Relaxed structures: amorphous Zn64Sn19Si17 oxide

A learned potential made each cell by melting and quenching, and DFT then relaxed it at 0 K.

A cell of the glass, with its volume free (O57Si7Sn8Zn27), relaxed in r2SCAN+rVV10:
99
Lattice="10.642 0 0 0 10.642 0 0 0 10.642" pbc="T T T"
O 4.903 3.148 0.066
Zn 0.528 4.746 0.136
Zn 3.413 9.543 0.058
Sn 6.381 6.703 0.234
O 1.998 3.531 0.262
Zn 9.86 7.536 0.441
Sn 1.616 1.584 0.494
O 1.565 10.161 0.492
O 10.294 1.673 0.568
O 8.313 6.206 0.688
O 2.934 7.589 0.719
O 4.906 10.349 0.816
Sn 8.777 2.598 1.51
O 4.991 5.977 1.45
Sn 6.829 10.274 1.54
O 7.079 1.578 1.74
Zn 5.816 3.126 1.707
O 6.639 8.181 1.728
O 9.967 4.516 1.796
Si 3.561 6.613 1.913
Zn 0.967 9.018 1.914
O 0.184 7.351 1.997
Si 8.57 5.341 2.074
O 7.442 4.18 2.212
O 2.527 5.397 2.151
O 2.352 1.772 2.414
O 8.506 9.688 2.767
Zn 2.961 3.673 2.975
O 3.514 7.604 3.178
O 9.439 2.146 3.31
Zn 1.054 6.145 3.341
O 0.848 10.309 3.265
O 4.88 2.866 3.393
O 8.517 6.285 3.365
Zn 4.555 9.142 3.365
O 5.896 10.505 3.372
Sn 7.649 8.053 3.56
Si 1.972 0.742 3.661
Zn 9.573 0.301 3.794
O 3.343 0.009 4.195
Zn 0.026 3.212 4.244
O 1.556 4.325 4.342
O 5.874 8.042 4.445
Zn 5.763 4.166 4.564
Sn 5.166 1.181 4.68
O 1.323 1.697 4.782
O 0.742 7.333 4.833
O 4.13 5.061 4.916
Zn 4.557 6.878 5.23
O 7.434 4.355 5.388
O 8.302 7.989 5.482
O 7.021 1.743 5.623
Zn 10.057 8.728 5.728
O 9.91 10.61 5.658
O 3.985 2.308 5.858
O 9.611 2.871 6.012
Sn 2.833 4.058 6.103
O 3.101 7.873 6.091
O 5.257 10.313 6.147
Si 7.963 3 6.167
Zn 7.783 6.151 6.231
Si 1.601 7.244 6.213
Zn 3.382 9.758 6.213
Zn 6.489 8.649 6.391
Sn 0.475 1.267 6.6
O 1.695 5.717 6.804
O 5.957 6.741 6.762
O 2.209 0.265 7.122
O 1.428 3.018 7.131
O 0.676 8.198 7.202
Zn 6.607 0.658 7.36
Zn 0.1 4.46 7.404
O 9.207 5.778 7.463
Zn 3.611 1.737 7.757
O 7.716 3.109 7.762
O 3.97 4.033 7.84
O 7.551 9.668 7.778
Zn 5.05 5.709 8.068
Zn 10.192 7.151 8.344
O 10.536 0.776 8.456
O 5.431 1.499 8.551
Zn 1.437 10.19 8.839
Zn 8.388 4.72 9.025
O 2.642 8.627 9.097
O 10.241 4.07 9.235
Zn 9.569 2.15 9.341
Zn 6.346 3.114 9.289
Si 7.707 9.135 9.307
O 6.492 5.284 9.429
O 3.57 6.087 9.4
O 9.112 8.277 9.509
O 2.864 1.136 9.614
O 6.406 8.154 9.557
Zn 3.431 4.091 9.758
Si 2.458 7.173 9.8
O 0.901 6.621 9.861
Zn 4.747 1.233 10.341
O 8.079 3.018 10.313
O 7.733 10.328 10.395

A cell of the glass, with its volume free (O56Si7Sn8Zn26), relaxed in r2SCAN+rVV10:
97
Lattice="10.6603 0 0 0 10.6603 0 0 0 10.6603" pbc="T T T"
O 0.722 1.627 0.191
O 9.626 10.014 0.336
O 8.535 1.845 0.565
Sn 0.276 3.532 0.754
O 1.534 5.047 0.814
O 10.178 7.198 0.826
Zn 4.557 10.513 0.781
O 1.904 9.014 0.879
O 9.259 4.61 1.119
Zn 6.751 7.846 1.068
Si 3.092 5.196 1.23
Zn 1.399 0.144 1.511
Zn 7.615 3.511 1.539
O 5.404 9.038 1.635
Si 9.403 6.133 1.786
Zn 9.017 0.426 1.924
O 3.26 0.775 1.882
O 3.185 6.691 1.881
Zn 1.334 7.531 2.024
O 7.897 6.642 2.136
O 3.603 4.188 2.419
Zn 2.856 2.494 2.671
O 0.816 3.153 2.715
O 0.063 0.389 2.914
Zn 4.455 7.895 2.858
O 6.631 3.784 3.086
O 10.374 5.98 3.065
Zn 6.946 5.616 3.489
O 8.215 10.308 3.526
Zn 4.144 0.258 3.61
O 0.88 8.394 3.708
Zn 3.949 5.256 4.011
O 5.917 0.954 4.146
O 5.343 6.557 4.074
Zn 10.005 9.554 4.14
O 3.83 9.117 4.228
Zn 0.756 1.584 4.277
Sn 0.357 4.478 4.267
O 2.904 1.57 4.38
Zn 5.732 2.878 4.493
O 9.241 3.602 4.526
O 2.101 5.532 4.58
Si 7.07 10.574 4.639
Zn 2.113 9.464 4.88
Zn 1.026 7.117 5.159
O 6.51 9.211 5.294
O 7.685 5.569 5.39
O 4.459 3.967 5.546
O 1.071 3.104 5.637
O 0.899 0.111 5.669
Si 8.422 4.161 5.806
O 10.467 5.797 5.915
O 7.811 0.571 6.046
Zn 5.998 6.499 5.975
O 9.549 8.798 5.953
Zn 4.691 9.039 6.044
O 7.215 3.058 6.06
Zn 2.586 4.26 6.131
Zn 2.52 1.386 6.259
Zn 8.969 6.972 6.531
O 1.677 8.272 6.599
O 3.563 10.436 6.787
Si 7.294 1.753 7.052
O 4.624 7.32 7.093
Zn 7.687 9.33 7.065
O 9.078 4.128 7.283
O 7.242 7.373 7.333
Sn 0.287 9.656 7.256
O 5.72 1.697 7.415
Zn 4.711 3.446 7.442
O 2.033 5.269 7.693
Zn 2.782 7.065 7.754
Sn 0.059 5.051 7.924
O 3.204 2.201 7.993
O 0.385 0.86 8.231
O 5.863 9.617 8.208
Sn 4.446 0.433 8.441
O 5.447 4.863 8.391
O 9.168 9.733 8.389
O 8.088 1.716 8.479
O 9.863 6.771 8.477
Sn 5.873 7.702 8.78
Zn 1.624 2.164 9.04
O 0.87 8.86 9.165
O 0.251 3.64 9.36
O 3.37 7.867 9.443
Sn 9.622 0.846 9.638
O 3.012 10.455 9.748
Sn 9.552 8.259 9.857
Zn 6.839 2.091 10.028
Si 5.434 4.931 9.997
O 7.568 8.211 10.038
Si 2.326 8.984 9.969
O 5.319 1.035 10.144
O 5.766 6.493 10.383
O 6.521 3.901 10.62
O 3.936 4.715 10.59

A cell of the glass, with its volume free (O59Si8Sn8Zn27), relaxed in r2SCAN+rVV10:
102
Lattice="10.7491 0 0 0 10.7491 0 0 0 10.7491" pbc="T T T"
Zn 3.893 3.546 0.016
O 7.641 5.512 0.03
Si 9.272 5.871 -0.001
O 1.789 0.001 0.428
Zn 0.637 9.208 0.387
Zn 6.145 1.094 0.456
O 2.468 4.757 0.705
Sn 3.024 6.698 0.79
O 5.425 2.934 0.94
Zn 6.99 3.993 1.036
O 3.949 8.6 1.017
O 7.113 8.464 1.051
Zn 1.567 2.913 1.334
O 1.314 7.606 1.27
O 7.776 0.871 1.391
O 9.653 6.031 1.547
Zn 8.247 9.861 1.611
Zn 9.003 2.273 1.721
Sn 3.359 10.578 1.667
O 10.199 9.54 1.962
Zn 5.603 8.472 2.228
O 2.99 1.825 2.345
O 10.72 2.827 2.282
Zn 10.627 7.358 2.558
O 5.141 10.6 2.572
Zn 4.88 2.341 2.736
O 3.653 6.089 2.706
O 6.317 6.356 2.68
O 7.921 3.865 2.831
Zn 8.244 5.759 2.967
Si 5.077 5.628 3.393
O 2.459 10.063 3.399
Si 10.178 9.974 3.559
O 5.233 4.039 3.67
O 6.459 1.736 3.797
O 8.608 9.844 3.877
O 0.078 0.597 4.121
Zn 2.213 1.316 4.086
Zn 10.301 2.661 4.084
O 9.3 6.941 4.094
O 5.977 8.753 4.142
O 0.397 8.748 4.23
Sn 5.721 0.098 4.613
Zn 7.903 8.232 4.598
Si 1.935 9.177 4.646
Sn 7.077 3.426 4.7
Zn 2.703 5.911 4.681
O 4.768 6.077 4.944
O 2.881 7.895 4.899
O 3.96 1.175 5.045
O 0.906 5.15 5.08
O 8.907 2.808 5.314
O 1.166 2.503 5.477
O 7.281 5.284 5.491
Zn 10.418 6.596 5.68
Sn 4.903 7.872 5.67
Zn 4.219 2.829 6.017
O 1.851 10.122 5.956
O 7.109 0.147 6.121
O 3.057 4.306 6.1
Zn 0.46 0.744 6.237
Si 1.463 3.999 6.154
O 7.026 7.729 6.341
O 4.903 9.722 6.302
O 6.082 2.93 6.419
Zn 8.379 1.468 6.594
Si 7.444 6.177 6.812
Zn 3.428 0.024 6.863
O 0.651 7.495 7.081
O 9.032 6.109 7.234
O 9.648 10.73 7.195
O 4.007 7.253 7.343
Zn 6.655 9.714 7.476
O 0.851 4.152 7.636
O 3.811 1.544 7.95
Zn 9.697 4.377 8.027
Zn 2.22 8.009 8.008
O 8.7 2.766 8.101
Zn 5.592 2.466 8.247
O 6.544 6.006 8.186
O 0.946 0.885 8.316
Zn 10.128 7.619 8.427
Sn 4.484 5.862 8.629
Si 10.341 0.036 8.677
O 3.028 9.656 8.714
O 4.549 3.973 8.973
O 6.261 8.872 9.089
O 6.826 1.448 9.318
O 10.698 9.339 9.32
O 2.586 6.429 9.419
Sn 2.618 0.858 9.466
Si 8.341 2.053 9.524
Zn 1.497 4.588 9.575
O 9.39 0.807 9.742
O 10.317 5.084 9.811
O 8.999 7.332 9.946
Zn 4.545 9.288 9.872
O 2.166 2.663 10.215
Sn 6.923 7.327 10.18
O 5.019 6.582 10.455
O 4.37 0.409 10.67
O 8.473 3.087 10.742
